Relaxed structures: amorphous SiO2/HfO2 with an oxide layer of 50% Ta and 50% Zr

Each slab has the added oxide between SiO2 below and HfO2 above. Learned potentials melted, quenched and relaxed it. DFT then relaxed only its middle, for up to 12 steps.

A slab (Hf24O114Si24Ta4Zr4), relaxed in r2SCAN:
170
Lattice="10.5 0 0 0 10.5 0 0 0 30" pbc="T T F"
O 0.493 5.216 5.353
O 2.573 7.153 5.541
O 10.473 7.84 5.796
O 10.097 2.412 5.956
Si 1.056 6.641 5.978
O 5.292 7.533 6.06
O 3.752 9.564 6.093
O 7.954 8.522 6.206
Si 0.107 3.94 6.345
O 7.368 5.939 6.421
Si 3.743 7.962 6.393
O 5.491 1.182 6.559
Si 6.806 7.455 6.676
Si 9.496 8.738 6.748
O 10.063 10.273 6.683
O 2.925 1.389 6.832
Si 4.159 0.345 6.985
O 1.523 3.655 7.049
O 8.011 1.134 7.093
Si 9.605 1.288 7.065
O 6.892 3.44 7.213
O 9.396 4.462 7.283
Si 7.82 4.749 7.446
Si 6.64 1.864 7.49
O 1.114 6.364 7.57
Si 2.595 2.684 7.722
O 3.906 3.559 8.042
O 3.295 7.754 7.957
O 6.683 7.696 8.288
O 9.544 8.254 8.309
O 5.128 5.672 8.51
O 4.412 10.347 8.521
O 10.08 1.79 8.559
Si 2.109 6.927 8.702
O 7.615 5.301 8.964
O 6.284 1.548 9.056
O 2.072 2.208 9.159
Si 4.027 4.717 9.162
Si 6.416 6.373 9.172
O 2.717 5.626 9.434
Si 0.53 2.361 9.733
Si 10.246 7.917 9.702
O 1.368 7.981 9.654
Si 5.245 0.525 9.768
O 0.17 3.919 9.905
O 9.866 6.396 10.015
O 4.443 4.045 10.562
O 4.205 1.337 10.705
O 6.044 6.768 10.68
O 6.085 10.078 10.812
Si 10.334 5.139 10.882
O 9.766 8.905 10.858
O 0.26 1.711 11.202
O 1.214 5.571 11.633
O 9.021 4.759 11.797
Ta 4.233 2.727 11.998
Si 5.482 6.796 12.195
Si 6.536 9.712 12.345
O 3.884 6.433 12.356
O 8.528 7.151 12.439
Si 9.321 8.551 12.374
O 8.422 1.913 12.528
O 5.994 2.896 12.537
Si 2.502 5.528 12.643
O 8.115 9.595 12.626
Si 10.053 1.941 12.67
O 5.729 8.332 12.708
O 3.006 3.996 12.785
Si 8.16 5.663 12.847
O 6.487 5.685 12.942
O 6.239 0.479 13.387
O 3.72 1.436 13.351
Si 7.057 1.962 13.402
O 0.116 3.248 13.449
O 0.064 8.427 13.358
O 10.425 0.676 13.625
O 1.751 6.038 13.993
O 8.589 5.188 14.334
Ta 3.871 0.187 14.801
O 7.241 2.688 14.801
O 2.203 9.851 14.776
Zr 0.163 4.678 14.873
Hf 1.189 7.936 14.949
O 4.862 9.155 15.227
Ta 0.159 0.429 15.49
Zr 6.669 4.64 15.507
O 5.679 6.347 15.673
O 10.466 6.551 15.847
O 5.113 3.638 16.102
O 0.118 9.194 16.123
O 1.439 1.644 16.163
O 4.174 1.089 16.319
O 9.141 1.072 16.256
O 2.598 7.296 16.298
O 9.972 3.679 16.441
O 1.709 4.579 16.393
Hf 4.518 7.644 16.476
O 7.568 4.526 17.273
Ta 1.411 3.038 17.524
Hf 8.674 2.615 17.573
Zr 5.01 2.47 17.652
Hf 0.777 6.185 17.66
O 6.925 1.753 18.107
O 3.099 2.905 18.219
O 4.938 7.765 18.373
O 10.447 2.017 18.467
O 9.552 6.315 18.741
O 1.429 7.702 18.667
O 0.972 4.491 18.857
O 5.52 4.187 18.973
O 4.863 0.793 19.167
Hf 7.324 5.293 19.284
O 8.586 3.657 19.438
O 1.883 0.524 19.597
O 7.366 7.428 19.591
O 8.687 0.239 19.774
Hf 6.768 0.814 20.009
Hf 0.042 0.728 20.257
Hf 5.297 7.778 20.299
O 3.448 6.222 20.387
Zr 9.225 7.459 20.437
Hf 10.167 4.36 20.465
Hf 2.086 7.734 20.461
Hf 3.522 0.721 20.59
Hf 4.311 4.368 20.56
O 3.571 9.044 20.615
O 3.371 2.681 20.885
O 5.928 5.821 20.911
O 0.49 9.175 20.928
O 6.184 9.529 20.933
O 6.246 2.389 21.012
O 0.423 2.548 21.026
O 8.587 5.673 20.978
O 0.661 6.177 20.983
O 4.7 0.701 22.603
O 9.95 0.698 22.599
O 4.7 4.205 22.605
O 9.951 4.199 22.595
O 4.699 7.701 22.606
O 9.949 7.698 22.596
O 1.98 0.697 22.802
O 7.229 0.697 22.789
O 1.981 4.196 22.799
O 7.23 4.197 22.79
O 1.98 7.699 22.801
O 7.226 7.695 22.797
Hf 0.867 2.447 23.084
Hf 6.115 2.447 23.08
Hf 0.867 5.947 23.081
Hf 6.112 5.945 23.088
Hf 0.866 9.447 23.084
Hf 6.115 9.447 23.083
Hf 3.454 0.697 24.191
Hf 8.7 0.695 24.181
Hf 3.452 4.197 24.192
Hf 8.703 4.195 24.18
Hf 3.452 7.697 24.192
Hf 8.703 7.694 24.182
O 2.307 2.447 24.616
O 7.556 2.445 24.604
O 9.998 2.45 24.555
O 4.75 2.45 24.557
O 2.307 5.948 24.611
O 4.749 5.948 24.567
O 7.557 5.943 24.61
O 9.998 5.945 24.552
O 2.308 9.448 24.615
O 4.751 9.45 24.561
O 7.558 9.448 24.605
O 9.999 9.444 24.555

A slab (Hf24O114Si24Ta4Zr4), relaxed in r2SCAN:
170
Lattice="10.5 0 0 0 10.5 0 0 0 30" pbc="T T F"
O 1.396 0.926 5.483
O 4.021 1.155 5.525
O 2.792 8.955 5.53
O 6.609 2.054 5.679
O 0.823 3.657 5.789
Si 2.76 0.124 5.943
O 9.337 1.757 5.931
O 4.261 6.503 5.98
O 4.731 3.863 6.053
Si 0.438 2.083 6.173
Si 5.057 2.26 6.211
O 1.676 6.366 6.378
Si 2.963 7.455 6.361
O 9.622 5.495 6.59
Si 7.914 2.068 6.684
Si 0.707 5.04 6.727
Si 5.08 5.308 6.778
O 6.716 5.609 6.791
O 8.079 3.522 7.388
Si 8.201 5.135 7.36
O 2.84 0.066 7.563
O 0.707 1.94 7.755
O 5.08 1.998 7.824
O 3.342 8.028 7.838
O 7.493 1.018 7.874
O 5.368 9.921 8.137
O 1.086 4.467 8.239
O 4.499 5.243 8.308
Si 3.788 9.513 8.331
Si 6.01 0.874 8.553
O 8.447 5.785 8.817
Si 0.792 3.009 8.958
O 9.854 2.958 9.747
O 9.377 8.219 9.681
Si 4.342 5.499 9.859
O 9.413 0.326 9.985
O 1.88 2.463 10.005
Si 9.007 6.684 10.037
O 3.788 9.409 9.96
O 6.009 1.125 10.149
O 3.572 6.861 10.235
O 5.84 5.572 10.434
O 3.46 4.395 10.635
O 10.313 5.966 10.704
Si 9.826 9.422 10.704
Si 9.429 1.75 10.771
O 0.955 9.309 10.84
Si 4.052 8.189 10.997
O 7.95 6.809 11.251
Si 1.711 1.935 11.533
O 8.044 2.022 11.53
Si 6.452 1.678 11.626
Si 6.435 6.489 11.627
O 5.523 7.865 11.643
O 2.608 0.627 11.767
O 0.153 1.651 11.85
O 5.73 3.103 11.965
Si 1.926 9.692 12.063
Si 2.93 4.441 12.152
O 3.054 8.53 12.224
O 9.282 9.424 12.201
Si 0.168 5.849 12.266
O 1.836 5.634 12.449
O 2.245 3.06 12.542
O 6.123 0.589 12.783
O 10.026 4.53 12.926
O 6.445 5.572 12.958
Si 5.611 4.177 13.202
O 4.072 4.802 13.209
O 0.099 7.181 13.166
O 1.284 9.788 13.558
O 7.548 9.031 14.016
Zr 9.613 9.02 14.176
O 5.853 3.423 14.55
Si 9.908 4.209 14.55
Zr 1.898 6.715 14.477
Ta 6.139 10.106 14.471
O 4.17 10.267 14.69
O 8.361 4.233 14.918
O 3.497 7.736 14.883
O 0.091 2.83 15.03
O 0.293 5.427 15.234
Ta 2.446 9.826 15.261
O 0.848 8.22 15.385
O 9.698 0.069 15.51
O 6.898 0.863 15.515
O 8.909 7.731 15.792
Hf 7.248 2.843 15.864
O 1.852 0.886 16.004
O 6.02 8.471 16.042
Hf 10.469 1.539 16.542
O 2.203 6.29 16.509
Ta 7.309 7.265 16.774
Hf 0.071 6.756 16.878
O 2.669 9.046 16.942
Zr 3.972 7.277 16.95
O 5.801 6.106 17.144
O 8.886 2.742 17.213
O 6.134 3.338 17.278
O 8.829 5.784 17.287
O 7.663 8.037 18.412
O 0.194 0.299 18.527
O 0.221 8.138 18.451
O 0.588 2.954 18.568
O 0.507 5.514 18.593
O 3.728 5.697 18.627
O 7.646 0.321 18.745
Hf 9.207 4.226 18.717
Hf 5.476 4.441 18.72
O 3.98 8.231 18.706
O 3.584 0.446 18.81
O 3.844 3.177 18.832
Zr 2.284 9.479 18.978
Hf 9.133 9.466 19.096
Hf 2.156 4.164 19.18
O 7.381 5.057 19.164
O 6.014 2.675 19.929
O 8.91 2.599 20.084
Hf 0.403 1.575 20.225
Hf 4.044 1.649 20.208
Ta 7.32 1.352 20.268
Hf 0.381 6.817 20.283
Hf 7.379 6.753 20.323
Hf 4.022 6.942 20.318
O 2.117 7.947 20.384
O 5.794 7.844 20.494
O 9.119 7.966 20.492
O 2.128 2.672 20.571
O 1.846 0.108 20.698
O 2.062 5.412 20.741
O 5.433 5.355 20.7
O 9.361 5.372 20.651
O 9.166 0.146 20.757
O 5.692 0.347 20.788
O 0.372 1.317 22.379
O 3.882 1.317 22.381
O 7.371 1.318 22.382
O 0.376 6.569 22.379
O 3.88 6.566 22.38
O 7.374 6.568 22.38
O 0.376 4.038 22.568
O 3.878 4.037 22.57
O 7.38 4.038 22.572
O 0.372 9.289 22.582
O 3.875 9.288 22.579
O 7.37 9.287 22.581
Hf 2.128 5.152 22.857
Hf 5.628 5.154 22.857
Hf 9.127 5.152 22.858
Hf 2.123 10.4 22.863
Hf 5.623 10.405 22.869
Hf 9.12 10.401 22.866
Hf 0.374 2.565 23.962
Hf 3.876 2.565 23.964
Hf 7.376 2.566 23.966
Hf 0.372 7.811 23.969
Hf 3.874 7.812 23.968
Hf 7.37 7.812 23.97
O 2.124 1.266 24.335
O 5.624 1.27 24.345
O 9.121 1.266 24.338
O 2.123 6.513 24.335
O 5.625 6.515 24.339
O 9.124 6.514 24.337
O 2.125 3.708 24.382
O 5.626 3.712 24.383
O 9.128 3.71 24.388
O 2.124 8.955 24.391
O 5.621 8.959 24.398
O 9.12 8.956 24.393

A slab (Hf24O114Si24Ta4Zr4), relaxed in r2SCAN:
170
Lattice="10.5 0 0 0 10.5 0 0 0 30" pbc="T T F"
O 1.267 0.123 5.485
O 0.49 7.967 5.59
O 6.557 0.323 5.68
O 2.345 2.781 5.657
O 9.202 10.196 5.726
O 3.813 0.568 5.797
O 9.549 5.747 5.978
Si 2.338 1.19 6.115
O 1.743 5.409 6.143
O 5.148 8.707 6.086
Si 0.176 9.542 6.058
O 7.135 4.186 6.303
Si 5.132 10.328 6.343
O 4.388 4.452 6.37
Si 0.481 6.482 6.376
O 7.004 6.656 6.399
Si 2.765 4.144 6.512
Si 7.849 10.387 6.611
Si 8.097 5.47 6.679
Si 6.256 7.944 7.018
Si 5.749 4.013 7.194
O 7.51 8.94 7.282
O 1.971 1.234 7.698
O 5.652 2.505 7.748
O 0.181 9.492 7.672
O 7.8 0.941 7.872
O 0.517 6.892 7.95
O 5.297 0.058 7.968
O 2.685 3.723 8.083
O 8.501 5.274 8.254
O 5.387 7.601 8.348
Si 6.307 1.23 8.52
O 5.978 4.854 8.584
Si 0.326 8.301 8.74
Si 2.272 2.344 8.828
Si 7.34 5.141 9.402
O 0.744 2.531 9.497
O 9.548 8.175 9.72
O 1.625 8.592 9.698
Si 5.608 7.368 9.922
O 6.593 1.475 10.07
O 3.202 1.872 10.067
O 6.986 6.517 10.179
O 4.289 6.547 10.305
O 7.675 3.922 10.381
O 5.743 8.736 10.79
Si 0.005 2.697 10.912
Si 7.499 2.45 11.033
O 9.098 1.937 11.092
O 2.332 5.051 11.217
Si 9.362 8.373 11.323
Si 1.784 8.833 11.308
Si 2.796 1.391 11.582
O 10.407 4.184 11.559
Si 3.441 6.207 11.618
O 8.187 9.464 11.565
O 2.396 10.333 11.576
O 0.282 8.892 11.913
O 1.437 2.42 11.956
O 2.651 7.624 11.985
O 8.96 7.004 12.087
Si 6.658 9.186 12.067
Si 1.367 4.317 12.276
O 6.67 2.504 12.391
O 3.897 1.739 12.67
O 4.384 5.514 12.7
O 6.068 10.492 12.776
O 6.726 7.968 13.13
Si 7.907 6.849 13.329
O 7.196 5.427 13.435
O 1.567 4.789 13.742
Ta 5.513 1.544 13.752
Zr 5.489 4.8 14.24
O 8.695 7.23 14.675
O 6.581 2.833 14.783
O 4.189 3.051 14.94
O 0.852 7.653 15.002
O 4.144 6.16 15.16
O 5.3 0.462 15.262
Zr 2.013 6.081 15.415
Si 9.933 7.233 15.695
O 9.272 3.112 15.851
O 10.397 5.682 16.035
O 6.325 5.069 16.124
O 1.728 3.928 16.348
Hf 7.439 3.231 16.557
Ta 3.446 2.967 16.68
O 4.158 8.524 16.804
Zr 5.143 6.593 16.901
O 6.661 8.251 16.874
O 2.653 1.329 17.006
O 9.468 8.013 17.021
Zr 5.584 9.978 17.008
Ta 10.395 3.993 17.093
O 7.305 1.351 17.218
O 2.314 6.725 17.254
O 3.976 4.695 17.4
O 8.549 4.772 17.625
O 4.588 2.414 18.3
O 9.887 2.604 18.422
Hf 8.085 8.276 18.399
Hf 2.978 8.376 18.558
O 4.265 10.183 18.631
O 0.518 5.027 18.687
O 4.292 6.743 18.733
O 6.713 6.497 18.817
O 6.75 9.955 18.833
O 2.122 3.102 19
O 7.091 3.287 19.01
Hf 2.685 5.178 18.951
O 1.695 9.952 19.019
Hf 2.874 1.204 19.103
O 9.192 9.886 19.116
Hf 8.098 1.2 19.154
Ta 7.993 5.083 19.434
O 9.006 6.867 19.566
O 2.018 6.949 19.691
Hf 5.365 3.029 20.251
Hf 0.349 3.098 20.28
O 4.248 4.73 20.275
Hf 5.405 10.026 20.442
Hf 0.209 10.211 20.419
Hf 0.267 6.433 20.471
Hf 5.355 6.707 20.455
O 4.111 8.445 20.463
O 4.239 1.341 20.634
O 9.51 1.472 20.602
O 9.365 4.584 20.625
O 6.762 1.292 20.75
O 1.516 1.343 20.808
O 6.675 4.938 20.901
O 6.657 8.305 20.895
O 1.494 4.772 20.961
O 0.581 8.367 20.986
O 5.5 6.58 22.544
O 0.257 3.081 22.554
O 5.503 3.086 22.559
O 0.248 6.584 22.558
O 0.25 10.075 22.56
O 5.503 10.076 22.553
O 8.029 3.083 22.747
O 2.774 6.58 22.746
O 2.778 10.078 22.747
O 2.781 3.079 22.753
O 8.027 6.583 22.757
O 8.028 10.084 22.76
Hf 1.665 1.329 23.039
Hf 6.916 1.333 23.043
Hf 1.664 4.83 23.037
Hf 6.913 4.833 23.038
Hf 1.66 8.33 23.041
Hf 6.915 8.332 23.038
Hf 4.249 3.08 24.142
Hf 9.5 3.082 24.136
Hf 4.25 6.579 24.129
Hf 9.498 6.582 24.145
Hf 4.249 10.077 24.135
Hf 9.501 10.081 24.147
O 0.294 1.332 24.51
O 5.542 1.329 24.511
O 0.293 4.833 24.509
O 5.543 4.837 24.51
O 0.292 8.332 24.519
O 5.542 8.326 24.506
O 3.102 1.328 24.566
O 8.354 1.338 24.571
O 3.102 4.831 24.563
O 8.351 4.83 24.567
O 3.102 8.33 24.562
O 8.35 8.333 24.572

A slab (Hf24O114Si24Ta4Zr4), relaxed in r2SCAN:
170
Lattice="10.5 0 0 0 10.5 0 0 0 30" pbc="T T F"
O 7.506 3.908 5.369
O 10.264 2.8 5.646
O 5.923 6.235 5.559
Si 6.281 4.722 6.13
Si 8.931 3.667 6.155
O 4.933 3.802 6.202
O 3.517 6.931 6.188
O 5.306 8.948 6.201
O 1.143 0.468 6.277
O 2.437 2.69 6.283
Si 5.055 7.336 6.424
O 4.754 1.205 6.495
O 9.44 5.187 6.465
Si 0.943 2.064 6.562
O 1.452 8.335 6.683
Si 3.985 2.627 6.831
O 1.377 5.684 7.008
Si 2.263 7.018 7.191
Si 4.836 10.209 7.159
Si 1.723 9.815 7.262
O 8.547 2.899 7.538
O 6.855 5.044 7.62
O 3.308 9.922 7.587
Si 10.419 5.594 7.686
O 5.298 7.05 8.012
O 0.447 2.175 8.132
O 3.798 2.827 8.436
O 10.167 6.987 8.463
O 5.816 10.239 8.465
Si 6.586 6.3 8.604
Si 9.658 3 8.717
O 7.691 7.498 8.669
O 1.031 9.946 8.683
O 2.628 7.058 8.771
O 10.247 4.505 8.869
Si 9.105 7.612 9.506
Si 3.976 2.493 10.045
O 9.641 9.055 10.037
Si 5.37 10.268 10.022
O 9.155 2.369 10.101
O 3.742 5.097 10.084
O 6.351 5.728 10.079
O 4.278 0.929 10.231
Si 2.648 6.277 10.189
Si 0.594 9.811 10.176
O 5.387 3.228 10.403
O 4.532 8.984 10.521
Si 5.236 4.787 10.749
O 1.153 6.026 10.728
O 1.866 9.005 10.745
O 0.526 0.717 10.94
O 9.151 6.74 10.885
O 6.7 10.328 10.916
O 2.83 2.785 11.227
Si 9.823 1.691 11.443
O 3.283 7.06 11.51
Si 3.268 8.721 11.467
Si 0.007 6.572 11.763
O 8.85 0.616 12.16
O 5.305 4.964 12.329
Si 7.331 0.197 12.355
O 10.248 2.833 12.456
O 0.406 7.975 12.559
O 6.58 1.505 12.897
Si 2.811 3.027 12.881
O 10.328 5.592 12.983
O 5.369 7.66 12.959
O 3.131 9.17 12.983
O 2.628 4.62 13.171
O 4.171 2.312 13.353
Hf 4.099 6.142 13.377
O 7.233 9.484 13.434
Si 5.628 2.174 13.975
Zr 0.182 4.031 14.035
Si 6.486 8.156 13.976
Ta 1.474 8.553 14.003
O 1.761 2.465 14.076
O 7.521 6.948 14.353
O 1.365 10.326 14.415
O 6.172 3.538 14.563
O 2.734 7.139 14.643
O 8.78 4.176 14.68
Ta 7.193 5.101 14.941
O 5.189 5.926 15.05
O 5.522 1.099 15.202
O 5.653 8.6 15.422
O 0.547 7.999 15.578
Zr 1.983 1.087 15.825
O 0.759 4.86 15.878
Zr 1.619 6.537 16.394
O 3.3 2.571 16.537
Ta 5.535 10.275 16.474
O 3.5 10.326 16.648
O 0.322 0.679 16.725
O 7.159 5.211 16.733
Zr 4.83 7.037 16.807
O 3.477 5.363 16.928
O 7.319 10.219 16.895
O 3.152 7.819 17.462
Ta 3.57 3.764 17.85
O 5.439 8.749 18.098
O 5.461 3.423 18.245
O 5.344 0.662 18.437
O 1.217 6.316 18.381
O 8.859 3.585 18.512
O 1.685 3.655 18.5
O 5.55 6.154 18.491
Hf 0.076 10.418 18.547
O 1.995 0.96 18.564
O 8.81 6.06 18.608
O 8.782 0.926 18.662
Hf 7.112 4.729 18.742
Hf 3.378 9.916 18.758
Hf 10.475 4.767 18.904
Hf 7.307 10.002 18.915
O 9.164 8.928 18.972
O 1.468 9.028 19.171
O 3.643 3.195 19.875
Hf 5.353 2.064 19.985
Hf 2.017 7.245 20.015
Hf 1.834 2.234 20.108
Hf 8.815 2.265 20.112
Hf 5.307 7.343 20.077
Hf 8.722 7.315 20.092
O 3.707 8.537 20.204
O 7.002 8.483 20.241
O 7.014 3.276 20.252
O 0.07 3.412 20.422
O 3.628 0.733 20.517
O 0.13 0.837 20.457
O 7.054 0.754 20.536
O 3.585 6.049 20.495
O 7.091 5.964 20.518
O 0.09 6.233 20.542
O 1.843 1.938 22.192
O 5.344 1.942 22.192
O 8.845 1.937 22.193
O 1.842 7.186 22.176
O 5.34 7.189 22.175
O 8.846 7.186 22.179
O 1.843 4.656 22.376
O 5.345 4.661 22.379
O 8.847 4.656 22.374
O 1.843 9.911 22.383
O 5.345 9.914 22.386
O 8.843 9.91 22.383
Hf 0.093 0.525 22.674
Hf 3.593 0.525 22.674
Hf 7.095 0.526 22.676
Hf 0.096 5.773 22.658
Hf 3.593 5.772 22.657
Hf 7.097 5.772 22.655
Hf 1.844 3.188 23.774
Hf 5.345 3.19 23.773
Hf 8.846 3.19 23.773
Hf 1.842 8.431 23.765
Hf 5.343 8.432 23.765
Hf 8.843 8.434 23.766
O 3.595 1.89 24.149
O 0.097 7.136 24.134
O 3.592 7.135 24.133
O 7.092 7.138 24.129
O 0.097 1.891 24.15
O 7.095 1.893 24.151
O 0.094 4.335 24.192
O 3.593 4.333 24.19
O 7.097 4.335 24.189
O 0.091 9.578 24.196
O 3.592 9.576 24.194
O 7.094 9.578 24.198

A slab (Hf24O114Si24Ta4Zr4), relaxed in r2SCAN:
170
Lattice="10.5 0 0 0 10.5 0 0 0 30" pbc="T T F"
O 0.204 5.249 5.465
O 2.096 7.242 5.598
O 9.776 2.42 5.719
O 10 7.893 5.82
O 7.37 8.236 5.803
O 7.091 1.838 5.865
O 4.869 7.239 5.934
O 8.949 10.359 5.929
Si 0.604 6.722 6.085
Si 10.411 3.842 6.301
Si 8.625 1.405 6.351
Si 3.409 7.758 6.443
Si 8.78 8.806 6.402
O 4.255 3.054 6.47
O 3.461 9.398 6.467
Si 6.324 7.329 6.655
Si 5.748 2.313 6.752
O 7.015 5.874 6.845
O 1.421 3.504 6.884
O 9.135 4.276 7.214
O 5.224 0.851 7.274
Si 2.862 2.906 7.391
Si 3.783 0.12 7.498
O 2.651 1.291 7.461
O 6.499 3.457 7.624
Si 7.624 4.631 7.669
O 0.657 6.54 7.702
O 3.221 7.095 7.921
O 8.755 1.414 7.994
O 8.639 8.682 8.05
O 6.136 8.044 8.119
Si 1.826 6.92 8.744
O 3.176 3.6 8.85
Si 7.291 8.768 9.009
O 3.758 9.966 8.959
O 7.843 4.937 9.232
O 1.547 8.474 9.179
O 7.026 10.352 9.257
Si 8.255 1.043 9.505
O 1.586 5.993 10.017
Si 2.626 9.379 9.971
O 7.945 2.499 10.304
O 7.59 7.811 10.299
O 9.484 0.361 10.368
Si 3.266 3.531 10.469
Si 8.346 4.121 10.495
O 9.967 4.226 10.513
O 1.955 0.23 10.579
O 4.412 4.567 10.842
Si 0.781 4.998 11.008
O 3.571 2.099 11.15
O 1.85 3.82 11.225
O 3.087 8.542 11.266
Si 7.223 6.778 11.531
O 7.798 5.196 11.61
O 5.615 6.708 11.567
Si 2.615 1 11.839
Si 10.105 10.393 11.799
O 0.334 8.99 11.88
Si 4.603 5.577 12.105
O 0.498 5.838 12.386
O 3.198 6.173 12.55
O 1.07 1.216 12.56
Zr 1.909 7.767 12.708
O 3.57 0.333 12.94
O 9.074 0.31 12.943
O 7.743 7.494 12.866
O 5.318 4.699 13.268
O 6.096 9.752 13.511
O 9.776 2.951 13.734
Si 4.574 10.013 13.941
Si 0.618 2.046 13.975
O 6.5 2.376 14.049
Hf 0.775 4.902 14.221
O 3.767 8.603 14.197
O 1.75 3.165 14.277
O 1.275 8.919 14.337
Si 6.146 3.929 14.39
Zr 8.255 1.521 14.481
Ta 7.388 8.502 14.454
O 7.648 4.54 14.678
O 1.805 6.457 14.685
O 0.127 1.01 15.107
O 9.162 7.937 15.075
O 4.675 0.39 15.345
O 8.146 10.239 15.363
O 6.257 7.639 15.472
Zr 10.262 9.465 15.537
O 5.328 4.162 15.8
Zr 2.669 7.983 15.776
O 10.217 4.951 15.87
Ta 8.523 4.38 16.369
O 8.142 2.51 16.457
O 3.662 6.455 16.75
O 1.093 8.861 16.906
O 7.267 5.618 17.016
Ta 4.324 0.533 17.189
O 3.106 1.881 17.246
O 3.542 9.312 17.156
Ta 5.132 5.395 17.268
O 5.822 1.008 18.33
O 8.897 4.107 18.423
O 3.877 4.561 18.471
O 5.75 6.734 18.58
O 8.668 0.615 18.689
O 6.264 4.014 18.693
O 0.936 0.557 18.766
Hf 7.701 2.244 18.818
Hf 1.94 9.181 18.815
O 1.298 3.986 18.89
O 0.934 7.306 18.869
O 8.615 7.443 18.852
Hf 2.19 2.137 19.115
Hf 7.676 5.812 19.111
O 3.481 0.164 19.225
Hf 2.328 5.864 19.307
O 3.326 7.805 19.454
Hf 9.957 0.46 20.275
Hf 5.101 0.637 20.328
O 3.806 2.414 20.318
Hf 5.002 4.048 20.301
Hf 10.254 4.005 20.32
Hf 9.966 7.591 20.328
O 8.991 2.405 20.41
Hf 5.024 7.402 20.353
O 9.081 5.638 20.599
O 6.377 2.217 20.669
O 3.804 5.67 20.705
O 1.076 9.259 20.676
O 5.806 9.271 20.666
O 9.036 9.295 20.726
O 1.022 2.227 20.804
O 1.104 5.665 20.848
O 6.379 5.755 20.802
O 5.151 0.493 22.446
O 10.403 0.495 22.445
O 5.151 3.994 22.448
O 10.402 3.993 22.442
O 5.152 7.493 22.444
O 10.401 7.499 22.444
O 2.43 0.498 22.639
O 7.68 0.491 22.645
O 2.43 3.997 22.641
O 7.678 3.99 22.641
O 2.429 7.499 22.636
O 7.679 7.495 22.643
Hf 1.316 2.247 22.927
Hf 6.564 2.241 22.931
Hf 1.316 5.748 22.925
Hf 6.565 5.742 22.93
Hf 1.313 9.248 22.925
Hf 6.565 9.243 22.93
Hf 3.899 0.495 24.031
Hf 9.153 0.492 24.033
Hf 3.902 3.995 24.032
Hf 9.152 3.992 24.028
Hf 3.899 7.496 24.028
Hf 9.152 7.495 24.03
O 5.196 2.243 24.404
O 10.447 2.246 24.401
O 5.198 5.747 24.404
O 10.448 5.747 24.398
O 5.19 9.243 24.398
O 10.443 9.248 24.4
O 2.754 2.247 24.456
O 8.005 2.244 24.458
O 2.756 5.748 24.451
O 8.008 5.742 24.453
O 2.749 9.247 24.455
O 8.001 9.244 24.463
